Relaxed structures from a DFT study of Si2H6 adsorbed on Si-terminated tetragonal WSi2(112)

They can include metastable forms and reference structures, such as a clean host or a free molecule. Learned potentials proposed many of the starting structures, and made any amorphous part.

A slab (H6Si62W24), relaxed in rev-vdW-DF2 with the first 48 atoms held:
92
Lattice="12.8777 0 0 -3.2607 9.6582 0 0 0 25" pbc="T T F"
Si 3.079 3.092 6
Si 9.518 3.092 6
Si -0.154 6.311 6
Si 6.285 6.311 6
Si 3.051 9.531 6
Si 9.49 9.531 6
Si 5.51 2.3 6.67
Si 11.949 2.3 6.67
Si 2.276 5.519 6.67
Si 8.715 5.519 6.67
Si -0.957 8.739 6.67
Si 5.482 8.739 6.67
W 1.479 1.485 7.322
W 7.918 1.485 7.322
W 4.685 4.705 7.322
W 11.124 4.705 7.322
W 1.451 7.924 7.322
W 7.89 7.924 7.322
Si 3.887 0.671 7.973
Si 10.326 0.671 7.973
Si 0.654 3.89 7.973
Si 7.093 3.89 7.973
Si 3.86 7.109 7.973
Si 10.299 7.109 7.973
Si 3.085 3.098 8.643
Si 9.524 3.098 8.643
Si -0.148 6.317 8.643
Si 6.29 6.317 8.643
Si 3.057 9.537 8.643
Si 9.496 9.537 8.643
W 5.493 2.283 9.294
W 11.932 2.283 9.294
W 2.26 5.503 9.294
W 8.699 5.503 9.294
W -0.973 8.722 9.294
W 5.465 8.722 9.294
Si 1.462 1.468 9.946
Si 7.901 1.468 9.946
Si 4.668 4.688 9.946
Si 11.107 4.688 9.946
Si 1.435 7.907 9.946
Si 7.874 7.907 9.946
Si 3.893 0.676 10.616
Si 10.332 0.676 10.616
Si 0.66 3.896 10.616
Si 7.099 3.896 10.616
Si 3.866 7.115 10.616
Si 10.304 7.115 10.616
W 3.077 3.09 11.27
W 9.516 3.089 11.272
W -0.155 6.309 11.271
W 6.282 6.309 11.272
W 3.049 9.528 11.271
W 9.488 9.529 11.269
Si 5.504 2.299 11.881
Si 11.944 2.299 11.883
Si 2.272 5.518 11.882
Si 8.709 5.52 11.873
Si -0.962 8.739 11.88
Si 5.477 8.738 11.882
Si 1.464 1.456 12.765
Si 7.903 1.456 12.762
Si 4.67 4.675 12.764
Si 11.111 4.675 12.762
Si 1.438 7.894 12.761
Si 7.876 7.896 12.766
W 3.917 0.703 13.178
W 10.356 0.704 13.177
W 0.684 3.923 13.178
W 7.123 3.923 13.177
W 3.889 7.142 13.179
W 10.33 7.144 13.169
Si 9.526 3.05 13.889
Si 3.088 3.053 13.886
Si -0.148 6.271 13.889
Si 6.293 6.273 13.889
Si 3.059 9.491 13.886
Si 9.499 9.491 13.885
Si -0.738 2.22 14.394
Si 5.707 2.217 14.388
Si 2.467 5.439 14.39
Si 8.912 5.436 14.364
Si -0.763 8.654 14.385
Si 5.675 8.66 14.39
H 8.241 7.904 16.543
H -1.369 5.65 16.599
H -2.542 8.942 17.193
H 9.44 4.67 17.415
Si 9.352 7.869 17.543
Si 10.427 5.777 17.624
H 8.781 8.177 18.89
H -1.834 5.6 18.976

A slab (H6Si62W24), relaxed in rev-vdW-DF2 with the first 48 atoms held:
92
Lattice="12.8777 0 0 -3.2607 9.6582 0 0 0 25" pbc="T T F"
Si 3.079 3.092 6
Si 9.518 3.092 6
Si -0.154 6.311 6
Si 6.285 6.311 6
Si 3.051 9.531 6
Si 9.49 9.531 6
Si 5.51 2.3 6.67
Si 11.949 2.3 6.67
Si 2.276 5.519 6.67
Si 8.715 5.519 6.67
Si -0.957 8.739 6.67
Si 5.482 8.739 6.67
W 1.479 1.485 7.322
W 7.918 1.485 7.322
W 4.685 4.705 7.322
W 11.124 4.705 7.322
W 1.451 7.924 7.322
W 7.89 7.924 7.322
Si 3.887 0.671 7.973
Si 10.326 0.671 7.973
Si 0.654 3.89 7.973
Si 7.093 3.89 7.973
Si 3.86 7.109 7.973
Si 10.299 7.109 7.973
Si 3.085 3.098 8.643
Si 9.524 3.098 8.643
Si -0.148 6.317 8.643
Si 6.29 6.317 8.643
Si 3.057 9.537 8.643
Si 9.496 9.537 8.643
W 5.493 2.283 9.294
W 11.932 2.283 9.294
W 2.26 5.503 9.294
W 8.699 5.503 9.294
W -0.973 8.722 9.294
W 5.465 8.722 9.294
Si 1.462 1.468 9.946
Si 7.901 1.468 9.946
Si 4.668 4.688 9.946
Si 11.107 4.688 9.946
Si 1.435 7.907 9.946
Si 7.874 7.907 9.946
Si 3.893 0.676 10.616
Si 10.332 0.676 10.616
Si 0.66 3.896 10.616
Si 7.099 3.896 10.616
Si 3.866 7.115 10.616
Si 10.304 7.115 10.616
W 3.077 3.089 11.272
W 9.516 3.09 11.27
W -0.157 6.309 11.272
W 6.284 6.309 11.271
W 3.049 9.529 11.269
W 9.488 9.528 11.271
Si 5.506 2.299 11.883
Si 11.943 2.299 11.881
Si 2.27 5.519 11.873
Si 8.71 5.518 11.882
Si -0.962 8.738 11.882
Si 5.477 8.739 11.88
Si 1.465 1.456 12.762
Si 7.903 1.456 12.765
Si 4.672 4.675 12.762
Si 11.109 4.675 12.764
Si 1.437 7.895 12.766
Si 7.876 7.894 12.761
W 3.918 0.704 13.178
W 10.356 0.703 13.178
W 0.684 3.923 13.177
W 7.123 3.922 13.178
W 3.891 7.144 13.169
W 10.328 7.142 13.179
Si 3.087 3.05 13.889
Si 9.527 3.053 13.886
Si -0.146 6.272 13.889
Si 6.291 6.27 13.889
Si 3.06 9.49 13.885
Si 9.498 9.491 13.886
Si -0.732 2.217 14.388
Si 5.701 2.22 14.394
Si 2.473 5.436 14.364
Si 8.907 5.439 14.39
Si -0.763 8.659 14.39
Si 5.677 8.653 14.385
H 1.804 7.891 16.548
H 5.068 5.634 16.593
H 3.904 8.923 17.194
H 2.999 4.653 17.406
Si 2.918 7.852 17.546
Si 3.988 5.757 17.619
H 2.351 8.16 18.895
H 4.605 5.573 18.97

A slab (H6Si62W24), relaxed in rev-vdW-DF2 with the first 48 atoms held:
92
Lattice="12.8777 0 0 -3.2607 9.6582 0 0 0 25" pbc="T T F"
Si 3.079 3.092 6
Si 9.518 3.092 6
Si -0.154 6.311 6
Si 6.285 6.311 6
Si 3.051 9.531 6
Si 9.49 9.531 6
Si 5.51 2.3 6.67
Si 11.949 2.3 6.67
Si 2.276 5.519 6.67
Si 8.715 5.519 6.67
Si -0.957 8.739 6.67
Si 5.482 8.739 6.67
W 1.479 1.485 7.322
W 7.918 1.485 7.322
W 4.685 4.705 7.322
W 11.124 4.705 7.322
W 1.451 7.924 7.322
W 7.89 7.924 7.322
Si 3.887 0.671 7.973
Si 10.326 0.671 7.973
Si 0.654 3.89 7.973
Si 7.093 3.89 7.973
Si 3.86 7.109 7.973
Si 10.299 7.109 7.973
Si 3.085 3.098 8.643
Si 9.524 3.098 8.643
Si -0.148 6.317 8.643
Si 6.29 6.317 8.643
Si 3.057 9.537 8.643
Si 9.496 9.537 8.643
W 5.493 2.283 9.294
W 11.932 2.283 9.294
W 2.26 5.503 9.294
W 8.699 5.503 9.294
W -0.973 8.722 9.294
W 5.465 8.722 9.294
Si 1.462 1.468 9.946
Si 7.901 1.468 9.946
Si 4.668 4.688 9.946
Si 11.107 4.688 9.946
Si 1.435 7.907 9.946
Si 7.874 7.907 9.946
Si 3.893 0.676 10.616
Si 10.332 0.676 10.616
Si 0.66 3.896 10.616
Si 7.099 3.896 10.616
Si 3.866 7.115 10.616
Si 10.304 7.115 10.616
W 3.077 3.089 11.273
W 9.516 3.09 11.27
W -0.157 6.309 11.271
W 6.283 6.308 11.272
W 3.049 9.529 11.271
W 9.488 9.528 11.271
Si 5.505 2.299 11.884
Si 11.943 2.299 11.881
Si 2.269 5.52 11.873
Si 8.711 5.518 11.882
Si -0.962 8.738 11.882
Si 5.477 8.739 11.876
Si 1.464 1.455 12.762
Si 7.903 1.456 12.763
Si 4.673 4.675 12.762
Si 11.109 4.675 12.764
Si 1.437 7.896 12.766
Si 7.878 7.894 12.761
W 3.918 0.704 13.177
W 10.356 0.703 13.178
W 0.683 3.922 13.176
W 7.123 3.922 13.178
W 3.891 7.144 13.169
W 10.328 7.142 13.179
Si 3.087 3.049 13.891
Si 9.527 3.053 13.886
Si -0.146 6.271 13.888
Si 6.292 6.27 13.888
Si 3.059 9.49 13.89
Si 9.499 9.491 13.887
Si -0.732 2.218 14.388
Si 5.702 2.219 14.394
Si 2.473 5.435 14.363
Si 8.909 5.438 14.39
Si -0.763 8.66 14.39
Si 5.674 8.656 14.373
H 2.021 8.228 16.46
H 4.811 5.396 16.72
H 5.404 7.694 17.204
H 1.375 6.046 17.312
Si 2.269 7.225 17.542
Si 4.523 6.555 17.62
H 1.897 7.848 18.851
H 4.884 6.17 19.019

A slab (H6Si62W24), relaxed in rev-vdW-DF2 with the first 48 atoms held:
92
Lattice="12.8777 0 0 -3.2607 9.6582 0 0 0 25" pbc="T T F"
Si 3.079 3.092 6
Si 9.518 3.092 6
Si -0.154 6.311 6
Si 6.285 6.311 6
Si 3.051 9.531 6
Si 9.49 9.531 6
Si 5.51 2.3 6.67
Si 11.949 2.3 6.67
Si 2.276 5.519 6.67
Si 8.715 5.519 6.67
Si -0.957 8.739 6.67
Si 5.482 8.739 6.67
W 1.479 1.485 7.322
W 7.918 1.485 7.322
W 4.685 4.705 7.322
W 11.124 4.705 7.322
W 1.451 7.924 7.322
W 7.89 7.924 7.322
Si 3.887 0.671 7.973
Si 10.326 0.671 7.973
Si 0.654 3.89 7.973
Si 7.093 3.89 7.973
Si 3.86 7.109 7.973
Si 10.299 7.109 7.973
Si 3.085 3.098 8.643
Si 9.524 3.098 8.643
Si -0.148 6.317 8.643
Si 6.29 6.317 8.643
Si 3.057 9.537 8.643
Si 9.496 9.537 8.643
W 5.493 2.283 9.294
W 11.932 2.283 9.294
W 2.26 5.503 9.294
W 8.699 5.503 9.294
W -0.973 8.722 9.294
W 5.465 8.722 9.294
Si 1.462 1.468 9.946
Si 7.901 1.468 9.946
Si 4.668 4.688 9.946
Si 11.107 4.688 9.946
Si 1.435 7.907 9.946
Si 7.874 7.907 9.946
Si 3.893 0.676 10.616
Si 10.332 0.676 10.616
Si 0.66 3.896 10.616
Si 7.099 3.896 10.616
Si 3.866 7.115 10.616
Si 10.304 7.115 10.616
W 3.078 3.089 11.271
W 9.515 3.09 11.272
W -0.157 6.31 11.271
W 6.283 6.309 11.271
W 3.05 9.528 11.27
W 9.489 9.528 11.273
Si 5.505 2.298 11.882
Si 11.942 2.3 11.873
Si 2.272 5.52 11.876
Si 8.71 5.518 11.883
Si -0.961 8.737 11.884
Si 5.477 8.738 11.881
Si 1.467 1.455 12.763
Si 7.903 1.456 12.764
Si 4.672 4.675 12.762
Si 11.109 4.676 12.766
Si 1.437 7.895 12.763
Si 7.876 7.894 12.762
W 3.918 0.702 13.178
W 10.355 0.703 13.176
W 0.685 3.925 13.169
W 7.122 3.923 13.179
W 3.89 7.142 13.178
W 10.329 7.143 13.178
Si 3.086 3.051 13.887
Si 9.526 3.052 13.889
Si -0.147 6.271 13.889
Si 6.293 6.272 13.886
Si 3.061 9.491 13.885
Si 9.498 9.489 13.891
Si -0.734 2.217 14.364
Si 5.703 2.219 14.39
Si 2.466 5.438 14.375
Si 8.909 5.44 14.391
Si -0.764 8.658 14.394
Si 5.679 8.656 14.388
H -1.122 5.035 16.462
H 1.595 2.142 16.704
H 2.25 4.416 17.224
H 11.053 2.874 17.322
Si -0.898 4.028 17.545
Si 1.337 3.296 17.62
H -1.248 4.664 18.854
H 1.681 2.88 19.015

A slab (H6Si62W24), relaxed in rev-vdW-DF2 with the first 48 atoms held:
92
Lattice="12.8777 0 0 -3.2607 9.6582 0 0 0 25" pbc="T T F"
Si 3.079 3.092 6
Si 9.518 3.092 6
Si -0.154 6.311 6
Si 6.285 6.311 6
Si 3.051 9.531 6
Si 9.49 9.531 6
Si 5.51 2.3 6.67
Si 11.949 2.3 6.67
Si 2.276 5.519 6.67
Si 8.715 5.519 6.67
Si -0.957 8.739 6.67
Si 5.482 8.739 6.67
W 1.479 1.485 7.322
W 7.918 1.485 7.322
W 4.685 4.705 7.322
W 11.124 4.705 7.322
W 1.451 7.924 7.322
W 7.89 7.924 7.322
Si 3.887 0.671 7.973
Si 10.326 0.671 7.973
Si 0.654 3.89 7.973
Si 7.093 3.89 7.973
Si 3.86 7.109 7.973
Si 10.299 7.109 7.973
Si 3.085 3.098 8.643
Si 9.524 3.098 8.643
Si -0.148 6.317 8.643
Si 6.29 6.317 8.643
Si 3.057 9.537 8.643
Si 9.496 9.537 8.643
W 5.493 2.283 9.294
W 11.932 2.283 9.294
W 2.26 5.503 9.294
W 8.699 5.503 9.294
W -0.973 8.722 9.294
W 5.465 8.722 9.294
Si 1.462 1.468 9.946
Si 7.901 1.468 9.946
Si 4.668 4.688 9.946
Si 11.107 4.688 9.946
Si 1.435 7.907 9.946
Si 7.874 7.907 9.946
Si 3.893 0.676 10.616
Si 10.332 0.676 10.616
Si 0.66 3.896 10.616
Si 7.099 3.896 10.616
Si 3.866 7.115 10.616
Si 10.304 7.115 10.616
W 3.076 3.09 11.271
W 9.517 3.089 11.271
W -0.156 6.309 11.271
W 6.282 6.31 11.271
W 3.05 9.528 11.273
W 9.488 9.528 11.27
Si 5.503 2.3 11.873
Si 11.944 2.298 11.882
Si 2.271 5.518 11.883
Si 8.711 5.52 11.876
Si -0.962 8.738 11.881
Si 5.478 8.737 11.884
Si 1.464 1.455 12.764
Si 7.906 1.455 12.762
Si 4.67 4.676 12.766
Si 11.111 4.675 12.761
Si 1.437 7.894 12.762
Si 7.875 7.895 12.763
W 3.916 0.703 13.176
W 10.357 0.702 13.178
W 0.684 3.923 13.179
W 7.124 3.924 13.169
W 3.89 7.143 13.178
W 10.329 7.142 13.178
Si 3.087 3.052 13.888
Si 9.525 3.051 13.888
Si -0.146 6.272 13.887
Si 6.292 6.271 13.889
Si 3.06 9.488 13.891
Si 9.5 9.491 13.886
Si -0.736 2.219 14.39
Si 5.706 2.215 14.363
Si 2.47 5.44 14.39
Si 8.907 5.437 14.373
Si -0.76 8.657 14.388
Si 5.675 8.658 14.394
H 5.268 5.012 16.465
H 8.051 2.176 16.714
H 8.65 4.471 17.211
H 4.617 2.83 17.314
Si 5.514 4.006 17.545
Si 7.766 3.331 17.62
H 5.144 4.628 18.855
H 8.126 2.938 19.017
